Relaxed surfaces of RuV3Si8 (P4/mmm)

Miller indices refer to the conventional cell with roughly a = 4.4 Å, c = 7.6 Å. A slab's termination, or an adsorbate's site, needn't be the most stable one. Unless it was free, the lattice is the bulk crystal's, which may come from another functional.

A (100) slab (3 Ru, 24 Si and 9 V atoms), relaxed in LDA with the first 12 atoms held:
36
Lattice="4.3835 0 0 0 7.6257 0 0 0 25.5187" pbc="T T F"
Ru 0 0 11.663
Si 2.192 1.278 11.663
Si 0 2.613 11.663
V 2.192 3.813 11.663
Si 0 5.013 11.663
Si 2.192 6.347 11.663
V 2.192 0 13.855
Si 0 1.278 13.855
Si 2.192 2.556 13.855
V 0 3.813 13.855
Si 2.192 5.07 13.855
Si 0 6.347 13.855
Si 0 2.605 7.189
Si 0 5.021 7.189
Si 2.192 1.238 7.289
Si 2.192 6.388 7.289
V 2.192 3.813 7.367
Ru 0 0 7.47
V 0 3.813 9.447
V 2.192 0 9.513
Si 0 1.284 9.454
Si 2.192 2.55 9.471
Si 2.192 5.076 9.471
Si 0 6.342 9.454
Ru 0 0 16.01
Si 2.192 1.276 16.054
Si 0 2.613 16.058
V 2.192 3.813 16.059
Si 0 5.013 16.058
Si 2.192 6.35 16.054
V 2.192 0 18.171
Si 0 1.252 18.207
Si 2.192 2.573 18.244
V 0 3.813 18.189
Si 2.192 5.052 18.244
Si 0 6.373 18.207

A (001) slab (2 Ru, 16 Si and 6 V atoms), relaxed in LDA with the first 8 atoms held:
24
Lattice="4.3835 0 0 0 4.3835 0 0 0 28.5338" pbc="T T F"
Ru 0 0 12.35
V 2.192 2.192 12.35
Si 2.192 0 13.628
Si 0 2.192 13.628
Si 2.192 2.192 14.906
Si 0 0 14.962
V 2.192 0 16.162
V 0 2.192 16.162
Si 0 0 7.339
Si 2.192 2.192 7.441
V 2.192 0 8.539
V 0 2.192 8.539
Si 0 0 9.728
Si 2.192 2.192 9.831
Si 2.192 0 11.067
Si 0 2.192 11.067
Si 0 0 17.359
Si 2.192 2.192 17.413
Si 2.192 0 18.682
Si 0 2.192 18.682
Ru 0 0 19.829
V 2.192 2.192 20.133
Si 2.192 0 21.2
Si 0 2.192 21.2

A (113) slab (6 Ru, 48 Si and 18 V atoms), relaxed in LDA:
72
Lattice="6.1992 0 0 3.0996 12.0257 0 0 0 24.4968" pbc="T T F"
Si 6.198 3.202 7.273
Si 1.554 5.293 7.291
Si 4.646 5.292 7.29
Si 4.648 9.15 7.334
Si 7.75 9.15 7.334
Si 3.099 11.302 7.326
Si 6.2 11.325 7.301
V 1.535 1.246 7.396
V 4.664 1.246 7.397
Si 3.1 3.17 7.424
V 6.199 7.221 7.388
Ru 3.1 7.245 7.535
Si 3.099 0.777 9.235
Si 6.199 0.827 9.297
Si 1.533 2.831 9.292
Si 4.666 2.83 9.292
V 3.1 4.803 9.286
Ru 6.199 4.817 9.318
Si 4.655 6.834 9.31
Si 7.743 6.834 9.311
Si 6.199 8.842 9.289
Si 3.099 8.885 9.328
V 4.654 10.854 9.253
V 7.744 10.855 9.253
Si 3.099 10.414 11.182
Si 6.199 10.45 11.237
Si 1.553 0.429 11.254
Si 4.646 0.428 11.254
Ru 3.1 2.432 11.297
V 6.199 2.432 11.281
Si 1.549 4.433 11.277
Si 4.65 4.433 11.277
Si 3.1 6.446 11.276
Si 6.199 6.486 11.32
V 4.649 8.452 11.271
V 7.749 8.452 11.271
V 3.1 0.05 13.216
Ru 6.199 0.049 13.2
Si 1.546 2.052 13.243
Si 4.653 2.053 13.243
V 4.649 6.055 13.226
V 7.749 6.055 13.226
Si 6.199 8.021 13.177
Si 3.1 8.061 13.221
Si 4.65 10.074 13.22
Si 7.748 10.074 13.22
Si 3.1 4.093 13.315
Si 6.199 4.057 13.26
Si 3.1 1.654 15.2
V 1.545 3.652 15.244
V 4.655 3.652 15.244
Si 3.1 5.622 15.169
Si 6.199 5.665 15.208
Si 4.655 7.673 15.186
Si 7.743 7.673 15.186
V 3.099 9.703 15.211
Ru 6.199 9.69 15.179
Si 4.666 11.676 15.205
Si 7.732 11.676 15.204
Si 6.199 1.704 15.262
Ru 3.099 7.262 16.962
V 1.565 1.235 17.101
V 4.634 1.235 17.1
V 6.199 7.286 17.108
Si 3.099 11.337 17.073
Si 3.1 3.205 17.171
Si 6.199 3.181 17.196
Si 1.551 5.356 17.162
Si 4.648 5.356 17.163
Si 4.645 9.214 17.206
Si 7.753 9.214 17.207
Si 6.201 11.305 17.224

A (111) slab (4 Ru, 32 Si and 12 V atoms), relaxed in LDA:
48
Lattice="6.1992 0 0 3.0996 8.2316 0 0 0 25.1419" pbc="T T F"
Si 1.496 0.453 7.398
Si 4.703 0.453 7.398
Si 3.1 4.66 7.417
Si 6.199 4.655 7.396
V 1.541 2.908 8.281
V 4.658 2.908 8.281
V 3.1 6.999 8.324
Ru 6.199 7.016 8.399
Si 3.1 1.231 9.168
Si 6.199 1.204 9.198
Si 4.65 5.296 9.199
Si 7.749 5.296 9.199
Si 3.1 3.465 10.134
Si 6.199 3.537 10.178
Si 4.658 7.657 10.166
Si 7.741 7.657 10.166
V 1.552 1.778 11.134
V 4.647 1.778 11.134
Ru 3.1 5.901 11.159
V 6.199 5.88 11.16
Si 3.1 0.022 12.088
Si 6.199 0.078 12.111
Si 4.646 4.134 12.087
Si 7.752 4.134 12.087
Si 6.199 2.318 13.031
Si 3.1 2.374 13.054
Si 4.653 6.493 13.055
Si 7.746 6.493 13.055
V 1.552 0.618 14.008
V 4.647 0.618 14.008
V 3.1 4.748 13.982
Ru 6.199 4.727 13.983
Si 1.558 2.97 14.976
Si 4.641 2.97 14.976
Si 3.1 7.091 14.964
Si 6.199 7.162 15.007
Si 6.199 1.192 15.944
Si 4.649 5.331 15.943
Si 7.749 5.331 15.943
Si 3.1 1.165 15.974
Ru 3.1 3.611 16.743
V 6.199 3.628 16.818
V 4.641 7.719 16.861
V 7.757 7.719 16.861
Si 1.496 1.942 17.744
Si 4.703 1.942 17.744
Si 3.1 5.972 17.746
Si 6.199 5.968 17.725
